Relaxed structures: C2/m Nb6C5(021) on P63/mmc Ru(0001)

1 cell of Nb6C5(021) on 6 of Ru(0001), with [100] along [11-20]; the film is strained by +2.9% and −4.0% in the plane and +0.8% along its normal. The learned potential PET-MAD placed the film on the substrate, for up to three pairs of terminations. DFT then relaxed up to 6 Å on each side of the interface, with the rest of the substrate held and the rest of the film rigid, and the same atoms of each slab alone.

The interface (20 C, 24 Nb and 36 Ru atoms), relaxed in r2SCAN+rVV10:
80
Lattice="-5.3983 0 0 1.3496 -7.0126 0 0 0 40.32" pbc="T T F"
Ru -4.048 -5.455 7.433
Ru -1.349 -5.455 7.433
Ru -2.698 -3.118 7.433
Ru 0.001 -3.118 7.433
Ru -4.048 -0.78 7.433
Ru -1.349 -0.78 7.433
Ru -2.699 -6.233 9.485
Ru 0 -6.233 9.485
Ru -4.049 -3.896 9.485
Ru -1.349 -3.896 9.485
Ru -2.699 -1.558 9.485
Ru 0 -1.558 9.485
Ru -4.049 -5.455 11.637
Ru -1.35 -5.455 11.637
Ru -2.7 -3.118 11.637
Ru -0.001 -3.118 11.637
Ru -4.049 -0.78 11.637
Ru -1.35 -0.78 11.637
Ru -2.7 -6.229 13.774
Ru -0.011 -6.242 13.752
Ru -4.046 -3.897 13.763
Ru -1.355 -3.889 13.75
Ru -2.702 -1.546 13.766
Ru -0.005 -1.54 13.755
Ru -2.681 -3.062 15.845
Ru -4.095 -5.506 15.856
Ru -1.326 -5.46 15.88
Ru -0.001 -3.096 15.853
Ru -4.03 -0.787 15.921
Ru -1.424 -0.759 15.921
Ru -3.98 -3.961 17.83
Ru -2.681 -6.168 17.935
Ru -1.429 -3.86 17.908
Ru -0.083 -1.478 17.942
Ru -0.021 -6.194 18.161
Ru -2.803 -1.618 18.489
C -4.192 -5.272 19.565
Nb 0.173 -3.177 19.848
Nb -4.541 -0.13 20.307
C -3.508 -2.136 20.442
Nb -2.486 -4.193 20.511
C -1.537 -6.175 21.107
Nb -1.879 -1.217 21.414
C -0.884 -3.25 21.685
Nb 0.128 -5.282 21.882
C -0.095 -0.225 22.242
Nb -4.522 -2.19 22.518
Nb -2.352 -6.381 23.183
C -2.72 -1.318 23.394
Nb -1.647 -3.291 23.742
C -0.648 -5.329 23.954
Nb -0.951 -0.298 24.185
C 0.042 -2.365 24.57
Nb -4.354 -4.444 24.95
C -3.304 -6.41 25.173
Nb -3.672 -1.441 25.408
C -2.579 -3.422 25.743
Nb -1.617 -5.369 25.981
Nb -0.767 -2.575 26.677
C 0.194 -4.519 26.914
Nb -4.111 -6.5 27.251
C -4.482 -1.526 27.484
Nb -3.421 -3.513 27.704
C -2.422 -5.571 28.076
Nb -2.78 -0.618 28.462
C -1.727 -2.603 28.677
Nb -0.739 -4.628 28.936
C 0.352 -6.615 29.272
Nb -0.021 -1.569 29.451
Nb -3.221 -5.748 30.129
C -3.603 -0.704 30.44
Nb -2.486 -2.659 30.753
C -1.569 -4.712 31.051
Nb -0.405 -6.706 31.227
C -0.813 -1.756 31.624
Nb 0.177 -3.773 31.775
C -4.175 -5.759 32.273
Nb -4.506 -0.894 32.3
C -3.57 -2.832 32.728
Nb -2.629 -4.647 32.887

The strained slab of C2/m Nb6C5(021) alone (20 C and 24 Nb atoms), relaxed in r2SCAN+rVV10:
44
Lattice="-5.3983 0 0 1.3496 -7.0126 0 0 0 26.88" pbc="T T F"
Nb 0.196 -3.333 6.904
C -4.231 -5.138 6.999
C -3.643 -2.181 7.493
Nb -4.64 -0.03 7.475
Nb -2.558 -4.162 7.907
C -1.587 -6.198 8.156
Nb -2.002 -1.262 8.525
C -0.85 -3.239 8.753
Nb 0.113 -5.308 9.007
C -0.151 -0.262 9.334
Nb -4.568 -2.212 9.611
Nb -2.394 -6.387 10.312
C -2.756 -1.318 10.51
Nb -1.664 -3.305 10.842
C -0.692 -5.351 11.096
Nb -0.986 -0.303 11.284
C 0.012 -2.383 11.682
Nb -4.39 -4.462 12.074
C -3.339 -6.423 12.287
Nb -3.707 -1.454 12.521
C -2.614 -3.435 12.857
Nb -1.652 -5.381 13.095
Nb -0.802 -2.588 13.791
C 0.159 -4.531 14.028
Nb 1.252 -6.512 14.364
C -4.517 -1.538 14.598
Nb -3.456 -3.526 14.818
C -2.457 -5.584 15.19
Nb -2.815 -0.63 15.576
C -1.762 -2.616 15.791
Nb -0.774 -4.641 16.05
C 0.317 -6.628 16.385
Nb -0.056 -1.582 16.565
Nb -3.256 -5.76 17.243
C -3.638 -0.717 17.554
Nb -2.521 -2.671 17.867
C -1.604 -4.725 18.165
Nb -0.44 -6.718 18.341
C -0.848 -1.769 18.738
Nb 0.142 -3.785 18.889
C -4.21 -5.772 19.386
Nb -4.541 -0.906 19.414
C -3.605 -2.844 19.841
Nb -2.664 -4.659 20.001

The interface (20 C, 24 Nb and 36 Ru atoms), relaxed in r2SCAN+rVV10:
80
Lattice="-5.3983 0 0 1.3496 -7.0126 0 0 0 40.32" pbc="T T F"
Ru -4.048 -5.455 7.378
Ru -1.349 -5.455 7.378
Ru -2.698 -3.118 7.378
Ru 0.001 -3.118 7.378
Ru -4.048 -0.78 7.378
Ru -1.349 -0.78 7.378
Ru -2.699 -6.233 9.43
Ru 0 -6.233 9.43
Ru -4.049 -3.896 9.43
Ru -1.349 -3.896 9.43
Ru -2.699 -1.558 9.43
Ru 0 -1.558 9.43
Ru -4.049 -5.455 11.582
Ru -1.35 -5.455 11.582
Ru -2.7 -3.118 11.582
Ru -0.001 -3.118 11.582
Ru -4.049 -0.78 11.582
Ru -1.35 -0.78 11.582
Ru -2.689 -6.239 13.727
Ru -0.014 -6.23 13.717
Ru -4.05 -3.89 13.725
Ru -1.349 -3.918 13.696
Ru -2.705 -1.556 13.698
Ru 0 -1.564 13.692
Ru -4.047 -5.494 15.824
Ru -2.622 -3.119 15.819
Ru -0.067 -3.096 15.794
Ru -4.068 -0.809 15.845
Ru -1.33 -0.796 15.782
Ru -1.377 -5.419 15.885
Ru -4.086 -3.8 17.767
Ru -0.075 -6.304 17.892
Ru -2.671 -1.53 17.866
Ru -2.656 -6.37 17.957
Ru -0.023 -1.549 17.997
Ru -1.509 -4.03 18.669
C 0.174 -3.11 19.326
Nb -4.131 -5.226 19.812
Nb -3.382 -2.253 20.314
C -2.433 -4.173 20.55
Nb -1.393 -6.2 20.863
C -1.748 -1.204 21.133
Nb -0.672 -3.174 21.297
C 0.301 -5.253 21.743
Nb -0.067 -0.339 22.093
C -4.377 -2.29 22.288
Nb -3.411 -4.318 22.585
C -2.291 -6.317 22.868
Nb -2.693 -1.247 23.17
Nb -0.494 -5.453 23.805
C -0.871 -0.383 24.058
Nb 0.22 -2.356 24.392
C -4.204 -4.4 24.631
Nb -3.147 -6.376 24.85
C -3.494 -1.433 25.227
Nb -2.506 -3.498 25.607
C -1.449 -5.481 25.828
Nb -1.817 -0.512 26.063
C -0.723 -2.493 26.398
Nb 0.238 -4.44 26.636
Nb -4.31 -1.646 27.332
C -3.349 -3.59 27.569
Nb -2.248 -5.565 27.915
C -2.612 -0.588 28.142
Nb -1.562 -2.58 28.372
C -0.559 -4.641 28.739
Nb 0.414 -6.693 29.115
C 0.134 -1.67 29.354
Nb -4.242 -3.712 29.542
C -3.167 -5.692 29.915
Nb -3.536 -0.636 30.14
Nb -1.335 -4.756 30.827
C -0.427 -6.784 31.136
Nb -0.578 -1.795 31.346
C 0.391 -3.765 31.71
Nb -4.009 -5.789 31.8
C -4.362 -0.856 32.342
Nb -3.293 -2.93 32.362
C -2.374 -4.884 32.834
Nb -1.471 -6.739 32.961

The strained slab of C2/m Nb6C5(021) alone (20 C and 24 Nb atoms), relaxed in r2SCAN+rVV10:
44
Lattice="-5.3983 0 0 1.3496 -7.0126 0 0 0 26.88" pbc="T T F"
C 0.434 -3.371 6.684
Nb -4.154 -5.118 7.047
Nb -3.397 -2.306 7.646
C -2.466 -4.255 7.728
C -1.715 -1.173 8.21
Nb -1.415 -6.203 8.264
Nb -0.676 -3.219 8.424
C 0.333 -5.265 8.941
Nb -0.081 -0.372 9.31
C -4.39 -2.324 9.505
Nb -3.403 -4.347 9.826
C -2.292 -6.343 10.129
Nb -2.669 -1.296 10.402
Nb -0.469 -5.481 11.05
C -0.855 -0.413 11.286
Nb 0.236 -2.379 11.595
C -4.198 -4.426 11.877
Nb -3.135 -6.398 12.088
C -3.482 -1.451 12.456
Nb -2.495 -3.516 12.835
C -1.437 -5.499 13.056
Nb -1.805 -0.53 13.291
C -0.712 -2.511 13.627
Nb 0.25 -4.458 13.864
Nb -4.298 -1.664 14.561
C -3.338 -3.608 14.797
Nb -2.236 -5.583 15.143
C -2.601 -0.606 15.37
Nb -1.55 -2.598 15.6
C -0.547 -4.659 15.967
Nb 0.425 -6.711 16.344
C 0.146 -1.688 16.582
Nb -4.231 -3.73 16.77
C -3.156 -5.71 17.143
Nb -3.524 -0.654 17.368
Nb -1.324 -4.774 18.055
C -0.416 -6.801 18.364
Nb -0.567 -1.813 18.574
C 0.403 -3.783 18.939
Nb -3.997 -5.806 19.028
Nb -3.282 -2.948 19.59
C -4.351 -0.874 19.57
C -2.362 -4.902 20.062
Nb -1.459 -6.757 20.19

The interface (20 C, 24 Nb and 36 Ru atoms), relaxed in r2SCAN+rVV10:
80
Lattice="-5.3983 0 0 1.3496 -7.0126 0 0 0 40.32" pbc="T T F"
Ru -4.048 -5.455 7.282
Ru -1.349 -5.455 7.282
Ru -2.698 -3.118 7.282
Ru 0.001 -3.118 7.282
Ru -4.048 -0.78 7.282
Ru -1.349 -0.78 7.282
Ru -2.699 -6.233 9.334
Ru 0 -6.233 9.334
Ru -4.049 -3.896 9.334
Ru -1.349 -3.896 9.334
Ru -2.699 -1.558 9.334
Ru 0 -1.558 9.334
Ru -4.049 -5.455 11.486
Ru -1.35 -5.455 11.486
Ru -2.7 -3.118 11.486
Ru -0.001 -3.118 11.486
Ru -4.049 -0.78 11.486
Ru -1.35 -0.78 11.486
Ru -2.712 -6.245 13.601
Ru 0.001 -6.23 13.623
Ru -4.058 -3.89 13.598
Ru -1.342 -3.901 13.613
Ru -0.009 -1.551 13.607
Ru -2.705 -1.537 13.613
Ru -4.015 -5.466 15.735
Ru -1.393 -5.523 15.698
Ru -2.701 -3.105 15.7
Ru 0.017 -3.063 15.694
Ru -4.125 -0.761 15.759
Ru -1.331 -0.786 15.788
Ru -1.263 -3.986 17.657
Ru -4.099 -3.863 17.749
Ru 0.017 -6.163 17.799
Ru -2.804 -1.472 17.797
Ru -2.712 -6.217 18.099
Ru -0.096 -1.649 18.165
C -1.412 -5.292 19.398
Nb -2.443 -3.176 19.663
Nb -1.77 -0.223 20.084
C -0.671 -2.156 20.236
Nb 0.275 -4.343 20.556
C -4.132 -6.291 20.886
Nb -4.494 -1.203 21.149
C -3.415 -3.304 21.499
Nb -2.38 -5.292 21.682
Nb -1.556 -2.443 22.395
C -0.586 -4.383 22.6
Nb 0.487 -6.339 22.988
C 0.144 -1.387 23.18
Nb -4.223 -3.383 23.406
C -3.203 -5.435 23.765
Nb -3.555 -0.504 24.161
C -2.51 -2.484 24.376
Nb -1.536 -4.525 24.611
C -0.425 -6.485 24.954
Nb -0.813 -1.419 25.191
Nb -4.011 -5.638 25.888
C -4.4 -0.569 26.125
Nb -3.307 -2.55 26.461
C -2.328 -4.589 26.694
Nb -1.267 -6.576 26.914
C -1.632 -1.627 27.297
Nb -0.631 -3.68 27.666
C 0.437 -5.672 27.876
Nb 0.058 -0.688 28.151
C -4.246 -2.661 28.48
Nb -3.288 -4.623 28.695
Nb -2.427 -1.8 29.337
C -1.467 -3.771 29.625
Nb -0.355 -5.756 29.905
C -0.725 -0.753 30.262
Nb 0.36 -2.73 30.445
C -4.075 -4.826 30.812
Nb -3.046 -6.885 31.32
Nb -2.317 -3.889 31.491
C -3.393 -1.903 31.534
C -1.282 -5.83 32.039
Nb -1.695 -0.775 32.119
Nb 0.413 -4.98 32.709
C 1.236 -6.727 33.062

The strained slab of C2/m Nb6C5(021) alone (20 C and 24 Nb atoms), relaxed in r2SCAN+rVV10:
44
Lattice="-5.3983 0 0 1.3496 -7.0126 0 0 0 26.88" pbc="T T F"
Nb -2.351 -3.313 6.7
C -1.42 -5.156 6.805
C -0.798 -2.205 7.33
Nb -1.899 -0.135 7.353
Nb 0.229 -4.289 7.816
C 1.211 -6.31 7.952
Nb -4.589 -1.254 8.291
C -3.383 -3.292 8.535
Nb -2.44 -5.34 8.818
Nb -1.605 -2.438 9.51
C -0.616 -4.388 9.738
Nb 0.439 -6.364 10.107
C 0.12 -1.411 10.301
Nb -4.199 -3.386 10.502
C -3.233 -5.443 10.916
Nb -3.578 -0.504 11.294
C -2.532 -2.487 11.509
Nb -1.56 -4.529 11.739
C -0.453 -6.498 12.084
Nb -0.841 -1.432 12.322
Nb -4.039 -5.651 13.018
C -4.428 -0.582 13.255
Nb -3.335 -2.563 13.591
C -2.356 -4.602 13.825
Nb -1.295 -6.59 14.045
C -1.66 -1.64 14.427
Nb -0.659 -3.693 14.796
C 0.409 -5.685 15.006
Nb 0.03 -0.701 15.281
C -4.274 -2.674 15.61
Nb -3.316 -4.637 15.826
Nb -2.455 -1.813 16.467
C -1.495 -3.785 16.755
Nb -0.383 -5.769 17.035
C -0.753 -0.766 17.392
Nb 0.332 -2.743 17.575
C -4.103 -4.839 17.943
Nb -3.074 -6.898 18.45
Nb -2.345 -3.902 18.621
C -3.421 -1.916 18.664
C -1.31 -5.843 19.169
Nb -1.723 -0.788 19.249
Nb 0.385 -4.994 19.839
C 1.208 -6.74 20.192
